Relaxed structures from a DFT study of Sc in place of Al paired with O in place of N at the 180° domain wall on (10-10) in wurtzite AlN

They can include metastable forms and reference structures, such as a clean host or a free molecule. Learned potentials proposed many of the starting structures, and made any amorphous part.

The defect with the wall at one place (Al215N215OSc, charge +1), relaxed in r2SCAN+rVV10:
432
Lattice="14.9181 0 0 0 12.4148 0 -0.0006 1.5534 24.2525" pbc="T T T"
N 2.71 2.243 0.941
Al 4.631 2.243 0.949
N 7.682 2.243 0.94
Al 9.602 2.243 0.949
N 12.655 2.243 0.944
N 2.711 5.347 0.942
Al 4.631 5.347 0.949
N 7.681 5.346 0.941
Al 9.601 5.347 0.949
N 12.654 5.347 0.945
N 2.711 8.45 0.941
Al 4.631 8.45 0.949
N 7.681 8.45 0.941
Al 9.601 8.45 0.949
N 12.654 8.449 0.945
N 2.711 11.554 0.941
Al 4.631 11.554 0.949
N 7.682 11.554 0.94
Al 9.602 11.554 0.949
N 12.655 11.554 0.944
Al 14.575 2.243 0.953
Al 14.574 5.348 0.956
Al 14.574 8.448 0.956
Al 14.575 11.554 0.952
N 0.241 0.691 1.816
Al 2.129 0.691 1.804
N 5.213 0.691 1.815
Al 7.1 0.691 1.804
N 10.185 0.691 1.814
Al 12.072 0.691 1.805
N 0.241 3.795 1.817
Al 2.129 3.795 1.804
N 5.213 3.794 1.815
Al 7.1 3.795 1.804
N 10.185 3.794 1.815
Al 12.072 3.795 1.806
N 0.241 6.898 1.82
Al 2.129 6.898 1.805
N 5.213 6.898 1.815
Al 7.1 6.898 1.804
N 10.184 6.898 1.815
Al 12.071 6.898 1.807
N 0.241 10.002 1.816
Al 2.129 10.002 1.804
N 5.213 10.002 1.815
Al 7.1 10.002 1.804
N 10.185 10.002 1.814
Al 12.072 10.002 1.805
N 2.719 0.691 3.603
Al 4.615 0.691 3.61
N 7.691 0.691 3.603
Al 9.587 0.691 3.609
N 12.664 0.691 3.603
Al 14.561 0.691 3.61
N 2.719 3.795 3.603
Al 4.615 3.795 3.61
N 7.691 3.795 3.603
Al 9.587 3.795 3.609
N 12.664 3.795 3.604
Al 14.561 3.795 3.611
N 2.72 6.898 3.604
Al 4.615 6.898 3.61
N 7.691 6.898 3.603
Al 9.587 6.898 3.61
N 12.664 6.898 3.604
Al 14.56 6.899 3.612
N 2.719 10.002 3.603
Al 4.615 10.002 3.61
N 7.691 10.002 3.603
Al 9.587 10.002 3.609
N 12.664 10.002 3.603
Al 14.561 10.002 3.61
N 0.233 2.243 4.498
Al 2.129 2.243 4.489
N 5.205 2.243 4.499
Al 7.101 2.243 4.489
N 10.177 2.243 4.497
Al 12.073 2.243 4.489
N 0.233 5.347 4.499
Al 2.129 5.347 4.49
N 5.205 5.346 4.499
Al 7.101 5.347 4.49
N 10.177 5.346 4.498
Al 12.073 5.347 4.489
N 0.233 8.451 4.498
Al 2.129 8.45 4.49
N 5.205 8.45 4.499
Al 7.101 8.45 4.49
N 10.177 8.45 4.497
Al 12.073 8.45 4.489
N 0.233 11.554 4.498
Al 2.129 11.554 4.489
N 5.205 11.554 4.499
Al 7.101 11.554 4.489
N 10.177 11.554 4.497
Al 12.073 11.554 4.489
N 2.726 2.243 6.286
Al 4.613 2.243 6.296
N 7.696 2.243 6.287
Al 9.583 2.243 6.294
N 12.67 2.243 6.286
Al 14.558 2.243 6.293
N 2.726 5.347 6.287
Al 4.613 5.347 6.296
N 7.696 5.347 6.287
Al 9.583 5.347 6.294
N 12.67 5.347 6.286
Al 14.558 5.348 6.294
N 2.726 8.45 6.287
Al 4.613 8.45 6.296
N 7.696 8.45 6.287
Al 9.583 8.45 6.294
N 12.67 8.45 6.285
Al 14.558 8.451 6.293
N 2.726 11.553 6.286
Al 4.613 11.554 6.296
N 7.696 11.554 6.287
Al 9.583 11.554 6.294
N 12.67 11.553 6.286
Al 14.558 11.553 6.293
Al 2.143 0.691 7.149
Al 12.085 0.691 7.147
Al 2.143 3.795 7.149
Al 12.085 3.795 7.147
Al 12.085 6.9 7.148
Al 12.085 10.001 7.148
N 0.223 0.691 7.155
N 5.193 0.691 7.161
Al 7.113 0.691 7.151
N 10.165 0.691 7.157
N 0.223 3.795 7.155
N 5.193 3.795 7.161
Al 7.114 3.795 7.151
N 10.165 3.795 7.157
N 0.223 6.9 7.158
Al 2.143 6.899 7.151
N 5.193 6.898 7.162
Al 7.113 6.899 7.152
N 10.165 6.899 7.157
N 0.223 10.001 7.158
Al 2.143 10.002 7.151
N 5.193 10.002 7.162
Al 7.113 10.002 7.152
N 10.165 10.002 7.157
Al 0.32 0.689 9.025
N 2.239 0.691 9.032
Al 5.294 0.691 9.036
N 7.212 0.691 9.033
Al 10.262 0.69 9.031
N 12.183 0.69 9.029
Al 0.32 3.797 9.025
N 2.239 3.796 9.032
Al 5.294 3.795 9.036
N 7.212 3.795 9.033
Al 10.262 3.796 9.031
N 12.183 3.797 9.029
Al 0.32 6.903 9.03
N 2.239 6.899 9.034
Al 5.293 6.9 9.037
N 7.212 6.899 9.033
Al 10.263 6.9 9.031
N 12.183 6.901 9.028
Al 0.32 9.998 9.03
N 2.239 10.002 9.034
Al 5.293 10.002 9.037
N 7.212 10.002 9.033
Al 10.263 10.001 9.031
N 12.183 10 9.028
Al 2.825 2.243 9.886
N 4.711 2.243 9.909
Al 7.794 2.243 9.889
N 9.682 2.243 9.902
Al 12.764 2.243 9.879
N 14.652 2.243 9.892
Al 2.824 5.347 9.89
N 4.71 5.347 9.909
Al 7.793 5.348 9.891
N 9.681 5.348 9.902
N 14.652 5.35 9.895
Al 12.764 5.351 9.882
Al 2.822 8.451 9.894
N 4.709 8.451 9.909
Al 7.793 8.451 9.893
N 9.681 8.451 9.905
Al 12.765 8.451 9.889
N 14.655 8.451 9.908
Al 2.824 11.554 9.89
N 4.71 11.555 9.909
Al 7.793 11.553 9.891
N 9.681 11.553 9.902
Al 12.764 11.55 9.882
N 14.652 11.551 9.895
Al 0.339 2.243 11.667
N 2.231 2.243 11.693
Al 5.314 2.243 11.698
N 7.207 2.243 11.694
Al 10.279 2.243 11.688
N 12.176 2.243 11.686
N 2.231 5.345 11.697
Al 5.311 5.349 11.698
N 7.206 5.347 11.695
Al 0.338 5.36 11.674
Al 10.278 5.353 11.689
N 12.175 5.354 11.685
Al 0.336 8.451 11.698
N 2.23 8.451 11.699
Al 5.31 8.451 11.7
N 7.204 8.451 11.696
Al 10.281 8.451 11.694
N 12.178 8.451 11.693
Al 0.338 11.542 11.674
Al 10.278 11.549 11.689
N 12.175 11.548 11.685
N 2.231 11.556 11.697
Al 5.311 11.552 11.698
N 7.206 11.554 11.695
Al 2.827 3.793 12.579
N 4.72 3.795 12.596
Al 7.796 3.796 12.581
N 9.696 3.796 12.583
Al 12.753 3.803 12.557
N 14.655 3.798 12.556
Al 2.821 6.899 12.588
N 4.718 6.898 12.594
Al 7.792 6.9 12.587
N 9.693 6.9 12.59
Al 12.762 6.901 12.582
N 14.663 6.895 12.593
Al 2.821 10.002 12.588
N 4.718 10.003 12.594
Al 7.792 10.002 12.587
N 9.692 10.002 12.59
Al 12.762 10 12.582
N 14.664 10.006 12.593
Al 2.827 13.108 12.579
N 4.72 13.106 12.596
Al 7.796 13.105 12.581
N 9.696 13.105 12.583
Al 12.753 13.099 12.557
N 14.655 13.103 12.556
Al 0.343 3.856 14.297
Al 0.344 13.046 14.298
N 2.212 3.779 14.387
Al 5.331 3.798 14.38
N 7.227 3.794 14.383
Al 10.269 3.809 14.37
N 12.181 3.808 14.363
Al 0.335 6.902 14.382
N 2.229 6.893 14.387
Al 5.31 6.899 14.383
N 7.207 6.899 14.383
Al 10.281 6.904 14.38
N 12.183 6.9 14.38
Al 0.335 10 14.382
N 2.23 10.009 14.387
Al 5.31 10.003 14.383
N 7.207 10.003 14.383
Al 10.281 9.998 14.38
N 12.183 10.002 14.38
N 2.212 13.122 14.387
Al 5.331 13.104 14.38
N 7.226 13.107 14.383
Al 10.269 13.092 14.37
N 12.181 13.094 14.363
O 14.581 2.243 15.048
Al 12.657 2.244 15.218
Al 2.869 2.244 15.272
N 4.746 2.244 15.271
Al 7.813 2.244 15.281
N 9.731 2.244 15.28
Al 2.827 5.347 15.285
N 4.723 5.341 15.279
N 14.662 5.319 15.286
Al 7.8 5.352 15.278
N 9.699 5.351 15.277
Al 12.755 5.355 15.281
Al 2.824 8.451 15.281
N 4.72 8.451 15.279
Al 7.795 8.451 15.279
N 9.695 8.451 15.279
Al 12.764 8.451 15.281
N 14.665 8.451 15.282
Al 7.801 11.55 15.278
Al 12.755 11.546 15.281
Al 2.827 11.555 15.284
N 4.723 11.561 15.279
N 9.699 11.551 15.277
N 14.662 11.582 15.286
Sc 0.253 2.244 17.058
N 2.307 2.244 17.065
Al 5.318 2.244 17.077
N 7.222 2.244 17.069
Al 10.308 2.244 17.077
N 12.276 2.244 17.052
N 2.237 5.349 17.074
Al 5.322 5.349 17.074
N 7.22 5.346 17.071
Al 0.345 5.388 17.091
Al 10.276 5.356 17.073
N 12.171 5.359 17.067
Al 0.343 8.451 17.077
N 2.239 8.451 17.072
Al 5.312 8.451 17.073
N 7.209 8.451 17.07
Al 10.278 8.451 17.074
N 12.176 8.451 17.07
Al 0.345 11.514 17.091
Al 10.276 11.546 17.073
N 12.171 11.543 17.067
N 2.237 11.554 17.073
Al 5.322 11.553 17.074
N 7.22 11.556 17.071
Al 2.847 3.807 17.98
N 4.739 3.8 17.971
Al 7.808 3.794 17.969
N 9.718 3.79 17.966
Al 12.747 3.839 17.999
N 14.629 3.911 18.043
Al 2.832 6.903 17.974
N 4.727 6.898 17.967
Al 7.796 6.902 17.972
N 9.693 6.901 17.971
Al 12.766 6.908 17.974
N 14.664 6.92 17.974
Al 2.832 9.999 17.973
N 4.727 10.004 17.967
Al 7.796 10.001 17.972
N 9.693 10.001 17.971
Al 12.766 9.994 17.974
N 14.664 9.982 17.973
N 14.629 12.991 18.043
Al 2.848 13.095 17.98
N 4.739 13.102 17.971
Al 7.808 13.108 17.969
N 9.718 13.112 17.966
Al 12.748 13.063 17.999
Al 0.34 3.82 19.81
N 2.237 3.797 19.763
Al 5.32 3.797 19.769
N 7.219 3.796 19.759
Al 10.275 3.797 19.778
N 12.17 3.797 19.776
Al 0.335 6.904 19.775
N 2.235 6.899 19.76
Al 5.311 6.9 19.766
N 7.208 6.9 19.761
Al 10.28 6.901 19.768
N 12.181 6.899 19.762
Al 0.335 9.998 19.775
N 2.235 10.004 19.76
Al 5.311 10.002 19.766
N 7.208 10.002 19.761
Al 10.28 10.002 19.768
N 12.181 10.003 19.762
Al 0.34 13.082 19.81
N 2.237 13.105 19.763
Al 5.32 13.105 19.769
N 7.219 13.107 19.759
Al 10.275 13.106 19.777
N 12.17 13.106 19.776
Al 2.832 2.244 20.658
N 4.727 2.244 20.655
Al 7.8 2.244 20.658
N 9.693 2.244 20.662
Al 12.769 2.244 20.664
N 14.667 2.244 20.66
N 4.725 5.348 20.658
Al 2.831 5.351 20.66
Al 7.799 5.35 20.657
N 9.693 5.35 20.66
Al 12.77 5.354 20.668
N 14.665 5.364 20.686
Al 2.826 8.451 20.656
N 4.721 8.451 20.656
Al 7.799 8.451 20.656
N 9.694 8.451 20.659
Al 12.771 8.451 20.66
N 14.665 8.451 20.666
Al 12.77 11.549 20.667
N 14.665 11.539 20.686
Al 2.831 11.551 20.66
N 4.725 11.555 20.657
Al 7.799 11.552 20.657
N 9.693 11.552 20.66
N 2.227 2.244 22.446
N 7.199 2.244 22.446
N 2.229 5.349 22.449
N 7.199 5.348 22.446
N 2.227 8.451 22.447
N 7.199 8.451 22.445
N 12.171 8.451 22.449
N 2.229 11.554 22.449
N 7.199 11.555 22.446
Al 0.34 2.244 22.469
Al 5.312 2.244 22.461
Al 10.283 2.244 22.465
N 12.172 2.244 22.451
Al 5.312 5.348 22.461
Al 10.282 5.349 22.464
N 12.169 5.349 22.454
Al 0.341 5.355 22.478
Al 0.339 8.451 22.467
Al 5.311 8.451 22.459
Al 10.283 8.451 22.462
Al 0.341 11.548 22.478
Al 5.312 11.555 22.461
Al 10.282 11.554 22.464
N 12.169 11.553 22.453
Al 2.811 3.796 23.318
N 4.73 3.796 23.32
Al 7.781 3.796 23.317
N 9.701 3.796 23.322
Al 12.754 3.797 23.322
N 14.675 3.796 23.325
Al 2.811 6.901 23.319
N 4.73 6.9 23.321
Al 7.78 6.9 23.317
N 9.7 6.901 23.322
Al 12.754 6.901 23.323
N 14.674 6.904 23.332
Al 2.811 10.002 23.319
N 4.73 10.003 23.321
Al 7.78 10.003 23.317
N 9.7 10.002 23.322
Al 12.754 10.002 23.323
N 14.674 9.999 23.332
Al 2.811 13.107 23.318
N 4.73 13.107 23.32
Al 7.781 13.107 23.317
N 9.701 13.107 23.321
Al 12.754 13.106 23.321
N 14.675 13.106 23.325

The defect with the wall at one place (Al215N215OSc, charge +1), relaxed in r2SCAN+rVV10:
432
Lattice="14.9181 0 0 0 12.4148 0 -0.0006 1.5534 24.2525" pbc="T T T"
N 2.727 2.246 0.937
Al 4.647 2.245 0.94
N 7.698 2.244 0.942
Al 9.617 2.244 0.945
N 12.671 2.243 0.943
Al 14.59 2.247 0.938
N 2.727 5.344 0.937
Al 4.647 5.345 0.94
N 7.698 5.346 0.942
Al 9.617 5.346 0.945
N 12.671 5.346 0.943
Al 14.59 5.343 0.938
N 2.727 8.448 0.937
Al 4.648 8.449 0.939
N 7.698 8.45 0.941
Al 9.616 8.45 0.944
N 12.671 8.45 0.941
Al 14.59 8.448 0.934
N 2.727 11.556 0.937
Al 4.648 11.555 0.939
N 7.698 11.554 0.941
Al 9.616 11.554 0.944
N 12.671 11.555 0.941
Al 14.59 11.556 0.934
N 0.257 0.694 1.804
Al 2.146 0.695 1.79
N 5.229 0.692 1.811
Al 7.117 0.692 1.8
N 10.2 0.691 1.817
Al 12.086 0.691 1.799
N 0.255 3.795 1.817
Al 2.144 3.795 1.798
N 5.228 3.795 1.814
Al 7.117 3.795 1.802
N 10.201 3.795 1.818
Al 12.088 3.795 1.803
N 0.257 6.896 1.804
Al 2.146 6.894 1.79
N 5.229 6.897 1.811
Al 7.117 6.897 1.8
N 10.2 6.899 1.817
Al 12.086 6.898 1.799
N 0.258 10.002 1.8
Al 2.146 10.002 1.787
N 5.228 10.002 1.81
Al 7.116 10.002 1.798
N 10.199 10.002 1.818
Al 12.085 10.002 1.794
N 2.735 0.698 3.593
Al 4.631 0.697 3.598
N 7.704 0.691 3.604
Al 9.599 0.693 3.606
N 12.679 0.689 3.605
Al 14.572 0.704 3.582
N 2.732 3.795 3.601
Al 4.629 3.795 3.603
N 7.705 3.795 3.605
Al 9.6 3.795 3.608
N 12.68 3.795 3.607
Al 14.573 3.795 3.606
N 2.735 6.892 3.594
Al 4.631 6.893 3.598
N 7.704 6.898 3.604
Al 9.599 6.896 3.606
N 12.679 6.901 3.606
Al 14.572 6.886 3.582
N 2.734 10.002 3.594
Al 4.631 10.002 3.596
N 7.702 10.002 3.603
Al 9.596 10.002 3.606
N 12.679 10.002 3.601
Al 14.571 10.002 3.575
N 0.246 2.239 4.502
Al 2.147 2.245 4.491
N 5.218 2.244 4.499
Al 7.118 2.244 4.496
N 10.192 2.242 4.502
Al 12.089 2.243 4.497
Al 2.147 5.344 4.491
N 5.218 5.346 4.499
Al 7.118 5.346 4.496
N 10.192 5.347 4.502
Al 12.089 5.346 4.497
N 0.246 5.35 4.502
N 0.254 8.447 4.465
Al 2.157 8.443 4.466
N 5.214 8.449 4.492
Al 7.114 8.449 4.49
N 10.189 8.451 4.505
Al 12.083 8.452 4.487
N 0.254 11.557 4.465
Al 2.157 11.562 4.466
N 5.214 11.555 4.492
Al 7.114 11.555 4.49
N 10.189 11.554 4.505
Al 12.083 11.552 4.487
Al 14.566 8.389 6.206
Al 14.566 11.615 6.206
N 2.727 2.244 6.289
Al 4.629 2.248 6.288
N 7.703 2.243 6.292
Al 9.599 2.243 6.292
N 12.68 2.237 6.295
Al 14.575 2.246 6.291
N 2.727 5.346 6.289
Al 4.629 5.342 6.288
N 7.703 5.347 6.292
Al 9.599 5.347 6.292
Al 14.575 5.344 6.291
N 12.68 5.353 6.295
N 2.729 8.438 6.272
Al 4.64 8.436 6.279
Al 9.578 8.448 6.289
N 7.683 8.452 6.291
N 12.697 8.466 6.296
N 12.697 11.539 6.296
N 2.729 11.567 6.272
Al 4.64 11.568 6.279
N 7.683 11.553 6.291
Al 9.578 11.557 6.289
O 0.328 10.002 6.959
Al 2.252 10.002 7.127
N 0.247 0.664 7.195
Al 2.154 0.7 7.19
N 5.211 0.695 7.186
Al 7.109 0.696 7.187
N 10.187 0.685 7.188
Al 12.082 0.691 7.193
N 0.244 3.795 7.191
Al 2.146 3.795 7.189
N 5.215 3.795 7.188
Al 7.115 3.795 7.188
N 10.19 3.795 7.188
Al 12.085 3.795 7.189
N 0.247 6.926 7.195
Al 2.154 6.89 7.19
N 5.211 6.895 7.186
Al 7.109 6.894 7.187
N 10.187 6.905 7.188
Al 12.082 6.899 7.193
N 5.179 10.002 7.189
Al 7.097 10.002 7.19
N 10.163 10.002 7.18
Al 12.041 10.002 7.18
N 2.739 0.703 8.975
Al 4.634 0.7 8.981
N 7.69 0.69 8.979
Al 9.588 0.693 8.983
N 12.672 0.693 8.982
Al 14.565 0.732 9
N 2.734 3.795 8.978
Al 4.631 3.795 8.983
N 7.7 3.795 8.979
Al 9.597 3.795 8.981
N 12.671 3.795 8.98
Al 14.567 3.795 8.986
N 2.739 6.887 8.975
Al 4.634 6.89 8.981
N 7.69 6.9 8.979
Al 9.588 6.897 8.983
N 12.672 6.898 8.982
Al 14.565 6.858 9
N 2.635 10.002 8.961
Al 4.602 10.002 8.986
N 7.688 10.003 8.978
Al 9.591 10.002 8.985
N 12.602 10.003 8.974
Sc 14.656 10.003 8.967
N 5.217 2.245 9.88
Al 7.113 2.246 9.88
N 10.183 2.243 9.876
Al 12.078 2.247 9.882
N 0.246 2.264 9.882
Al 2.144 2.252 9.882
N 0.246 5.326 9.882
Al 2.144 5.338 9.882
N 5.217 5.345 9.88
Al 7.113 5.345 9.88
N 10.183 5.348 9.876
Al 12.078 5.343 9.882
Al 2.162 8.407 9.908
N 10.17 8.446 9.88
Al 12.062 8.439 9.889
N 5.192 8.456 9.875
Al 7.101 8.452 9.878
N 5.192 11.549 9.875
Al 2.162 11.598 9.908
Al 7.101 11.553 9.878
N 10.17 11.559 9.88
Al 12.062 11.566 9.889
N 0.281 8.335 9.952
N 0.281 11.67 9.952
N 2.729 2.243 11.671
Al 4.63 2.245 11.677
N 7.701 2.244 11.669
Al 9.598 2.244 11.675
N 12.675 2.243 11.669
Al 14.575 2.248 11.684
N 2.729 5.347 11.671
Al 4.629 5.346 11.677
N 7.701 5.346 11.669
Al 9.598 5.346 11.675
N 12.675 5.348 11.669
Al 14.575 5.342 11.684
N 2.739 8.45 11.685
Al 4.635 8.45 11.686
Al 9.59 8.449 11.677
N 12.672 8.449 11.672
Al 14.569 8.426 11.719
N 7.691 8.451 11.667
N 2.739 11.556 11.685
Al 4.635 11.556 11.686
N 7.691 11.555 11.667
Al 9.59 11.556 11.677
N 12.672 11.556 11.672
Al 14.569 11.579 11.719
N 0.244 3.795 12.574
Al 2.139 3.795 12.569
N 5.215 3.795 12.568
Al 7.11 3.795 12.564
N 10.189 3.795 12.565
Al 12.083 3.795 12.565
N 0.245 6.883 12.594
Al 2.14 6.893 12.576
N 5.217 6.896 12.568
Al 7.111 6.896 12.565
N 10.185 6.899 12.566
Al 12.078 6.895 12.568
N 0.242 10.003 12.569
Al 2.141 10.003 12.572
N 5.217 10.003 12.571
Al 7.109 10.003 12.567
N 10.182 10.003 12.564
Al 12.078 10.003 12.566
N 0.245 13.123 12.595
Al 2.14 13.112 12.576
N 5.217 13.109 12.568
Al 7.111 13.109 12.565
N 10.185 13.106 12.566
Al 12.079 13.11 12.568
N 2.738 3.796 14.358
Al 4.627 3.795 14.37
N 7.711 3.795 14.354
Al 9.598 3.795 14.368
N 12.683 3.795 14.355
Al 14.571 3.796 14.376
N 2.74 6.897 14.362
Al 4.628 6.898 14.372
N 7.71 6.899 14.355
Al 9.597 6.899 14.37
N 12.681 6.898 14.358
Al 14.569 6.892 14.387
N 2.737 10.003 14.36
Al 4.626 10.003 14.373
N 7.71 10.003 14.355
Al 9.597 10.003 14.37
N 12.682 10.003 14.355
Al 14.57 10.003 14.378
N 2.74 13.108 14.362
Al 4.628 13.108 14.372
N 7.71 13.107 14.355
Al 9.597 13.107 14.37
N 12.681 13.108 14.358
Al 14.569 13.114 14.387
N 0.235 2.248 15.241
Al 2.155 2.245 15.232
N 5.21 2.244 15.23
Al 7.129 2.244 15.226
N 10.179 2.244 15.23
Al 12.098 2.245 15.227
N 0.235 5.343 15.241
Al 2.155 5.346 15.232
N 5.21 5.346 15.23
Al 7.129 5.347 15.226
N 10.179 5.347 15.229
Al 12.098 5.346 15.227
Al 2.155 8.45 15.23
N 0.235 8.45 15.234
N 5.209 8.451 15.23
Al 7.128 8.451 15.226
N 10.18 8.451 15.229
Al 12.098 8.451 15.227
N 0.235 11.555 15.234
Al 2.155 11.556 15.23
N 5.209 11.555 15.23
Al 7.128 11.555 15.226
N 10.18 11.555 15.229
Al 12.098 11.555 15.227
Al 0.336 2.246 17.117
N 2.256 2.244 17.107
Al 5.308 2.244 17.11
N 7.228 2.244 17.102
Al 10.279 2.244 17.11
N 12.199 2.244 17.103
Al 0.336 5.346 17.117
N 2.256 5.347 17.106
Al 5.308 5.347 17.11
N 7.228 5.347 17.102
Al 10.279 5.347 17.11
N 12.199 5.347 17.103
Al 0.335 8.451 17.114
N 2.254 8.451 17.105
Al 5.308 8.451 17.11
N 7.228 8.451 17.102
Al 10.279 8.451 17.11
N 12.199 8.451 17.102
Al 0.335 11.555 17.114
N 2.254 11.555 17.105
Al 5.308 11.555 17.11
N 7.228 11.555 17.102
Al 10.279 11.555 17.11
N 12.199 11.555 17.102
Al 2.839 3.796 17.968
N 4.726 3.796 17.976
Al 7.81 3.796 17.965
N 9.697 3.796 17.976
Al 12.781 3.796 17.966
N 14.668 3.796 17.981
Al 2.838 6.899 17.966
N 4.725 6.899 17.975
Al 7.81 6.899 17.965
N 9.697 6.899 17.976
Al 12.781 6.899 17.965
N 14.669 6.899 17.977
Al 2.837 10.003 17.966
N 4.725 10.003 17.975
Al 7.81 10.003 17.965
N 9.697 10.003 17.976
Al 12.781 10.003 17.965
N 14.669 10.003 17.977
Al 2.838 13.107 17.967
N 4.725 13.107 17.976
Al 7.81 13.107 17.965
N 9.697 13.107 17.976
Al 12.781 13.107 17.965
N 14.669 13.107 17.978
Al 0.349 3.796 19.773
N 2.246 3.796 19.765
Al 5.323 3.796 19.771
N 7.219 3.796 19.764
Al 10.294 3.796 19.771
N 12.19 3.796 19.765
Al 0.349 6.899 19.771
N 2.245 6.9 19.764
Al 5.323 6.899 19.77
N 7.219 6.9 19.764
Al 10.294 6.899 19.771
N 12.19 6.899 19.764
Al 0.349 10.003 19.771
N 2.245 10.003 19.764
Al 5.323 10.003 19.77
N 7.219 10.003 19.764
Al 10.294 10.003 19.771
N 12.19 10.003 19.764
Al 0.349 13.107 19.772
N 2.245 13.107 19.765
Al 5.323 13.107 19.77
N 7.219 13.107 19.764
Al 10.294 13.107 19.771
N 12.19 13.107 19.764
Al 2.837 2.244 20.651
N 4.733 2.244 20.659
Al 7.809 2.244 20.651
N 9.705 2.244 20.66
Al 12.781 2.244 20.651
N 14.677 2.244 20.66
Al 2.837 5.348 20.65
N 4.733 5.348 20.659
Al 7.809 5.348 20.651
N 9.705 5.348 20.66
Al 12.781 5.348 20.651
N 14.677 5.348 20.66
Al 2.837 8.451 20.65
N 4.733 8.451 20.659
Al 7.809 8.451 20.651
N 9.705 8.451 20.66
Al 12.781 8.451 20.65
N 14.677 8.451 20.659
Al 2.837 11.555 20.65
N 4.733 11.555 20.659
Al 7.809 11.555 20.65
N 9.705 11.555 20.66
Al 12.781 11.555 20.65
N 14.677 11.555 20.659
N 2.239 2.245 22.447
N 7.213 2.244 22.448
N 12.184 2.245 22.448
N 2.239 5.348 22.446
N 7.213 5.348 22.448
N 12.184 5.348 22.448
N 2.239 8.451 22.447
N 7.213 8.451 22.448
N 12.184 8.451 22.448
N 2.239 11.555 22.447
N 7.213 11.555 22.448
N 12.184 11.555 22.447
Al 0.352 2.245 22.455
Al 5.326 2.245 22.455
Al 10.296 2.244 22.457
Al 0.352 5.348 22.455
Al 5.327 5.348 22.455
Al 10.296 5.348 22.457
Al 0.352 8.45 22.454
Al 5.326 8.451 22.455
Al 10.296 8.451 22.457
Al 0.352 11.555 22.454
Al 5.326 11.555 22.455
Al 10.296 11.555 22.457
Al 2.825 3.797 23.309
N 4.744 3.796 23.318
Al 7.796 3.796 23.313
N 9.716 3.796 23.323
Al 12.766 3.796 23.312
N 14.687 3.797 23.319
Al 2.825 6.899 23.309
N 4.744 6.899 23.318
Al 7.796 6.9 23.313
N 9.716 6.9 23.323
Al 12.766 6.899 23.312
N 14.687 6.899 23.319
Al 2.825 10.003 23.308
N 4.744 10.003 23.318
Al 7.796 10.003 23.312
N 9.716 10.003 23.322
Al 12.766 10.003 23.31
N 14.686 10.003 23.316
Al 2.825 13.108 23.308
N 4.744 13.107 23.318
Al 7.796 13.107 23.312
N 9.716 13.107 23.323
Al 12.766 13.107 23.31
N 14.686 13.107 23.316
